Relaxed point defects in MgSb4Se7 (P-3m1)

Each is one defect in a periodic cell, named by the atoms that it adds and removes. Nearby atoms may have rearranged, and its site needn't be the most stable one. Unless it was free, the lattice is the bulk crystal's, which may come from another functional.

One Sb vacancy (Mg7Sb27Se49), relaxed in r2SCAN+rVV10:
83
Lattice="8.0275 6.952 0 -10.0344 3.476 0 -2.0069 -3.476 22.5107" pbc="T T T"
Mg -0.001 0 0.004
Mg -6.023 3.48 0.003
Mg -2.01 3.475 0.002
Mg 1.999 3.477 0.005
Mg -4.018 6.954 0.002
Mg -0.001 6.954 0.002
Mg 4.013 6.957 0.004
Se -4.015 2.322 1.496
Se -0.009 2.311 1.486
Se -6.028 5.807 1.483
Se -2.009 5.795 1.493
Se 2.004 5.797 1.493
Se 6.019 5.791 1.493
Se 0.007 9.268 1.48
Sb -8.03 4.636 3.445
Sb -4.013 4.633 3.446
Sb -0.003 4.642 3.443
Sb -2.015 8.112 3.444
Sb -2.01 1.167 3.454
Sb 4.015 4.63 3.453
Sb 1.997 8.11 3.454
Se 0.008 0.007 4.977
Se -6.033 3.483 4.978
Se -2.023 3.483 4.971
Se 2.005 3.462 4.976
Se -0.001 6.938 4.973
Se -4.004 6.964 4.973
Se 4.01 6.954 4.985
Se -4.1 2.366 7.807
Se 2.013 5.698 7.802
Se -2.009 5.796 7.821
Se 6.095 5.848 7.803
Se -8.011 2.29 7.901
Se -0.036 2.312 7.897
Se -6.004 5.824 7.892
Sb -6.1 1.224 9.328
Sb -1.919 1.197 9.322
Sb -0.014 4.533 9.315
Sb 3.998 4.541 9.31
Sb -4.095 4.697 9.318
Sb -1.915 8.151 9.321
Se -0.033 0.006 11.257
Se -6.011 3.447 11.257
Se -1.974 3.465 11.269
Se 2.024 3.5 11.261
Se -4.041 6.927 11.276
Se -0.011 6.989 11.268
Se -4.014 -0.003 11.363
Sb -1.942 -1.087 13.01
Sb -4.107 2.338 13.014
Sb 2.035 5.698 13.01
Sb -0.029 2.298 13.15
Sb -6.023 5.831 13.145
Sb -2.008 5.792 13.14
Sb -7.998 2.301 13.152
Se -9.966 1.137 14.674
Se -1.962 1.125 14.653
Se -6.015 1.221 14.652
Se 2.002 1.158 14.711
Se -0.048 4.579 14.675
Se 3.955 4.612 14.651
Se -4.032 4.702 14.672
Se -8.023 -0.002 17.54
Se -4.016 0.003 17.534
Se 0.004 -0.004 17.542
Se -6.022 3.486 17.542
Se -2.018 3.474 17.539
Se 1.996 3.475 17.543
Se -4.017 6.963 17.54
Sb -6.024 -1.157 19.069
Sb -2.007 -1.157 19.065
Sb -8.028 2.319 19.069
Sb -4.016 2.321 19.065
Sb -0.003 2.318 19.072
Sb 4.007 2.321 19.073
Sb -2.011 5.797 19.066
Se -4.016 -2.318 21.03
Se -10.038 1.159 21.02
Se -6.024 1.157 21.032
Se -2.013 1.162 21.032
Se 2.002 1.163 21.022
Se -4.017 4.635 21.025
Se 0 4.635 21.022
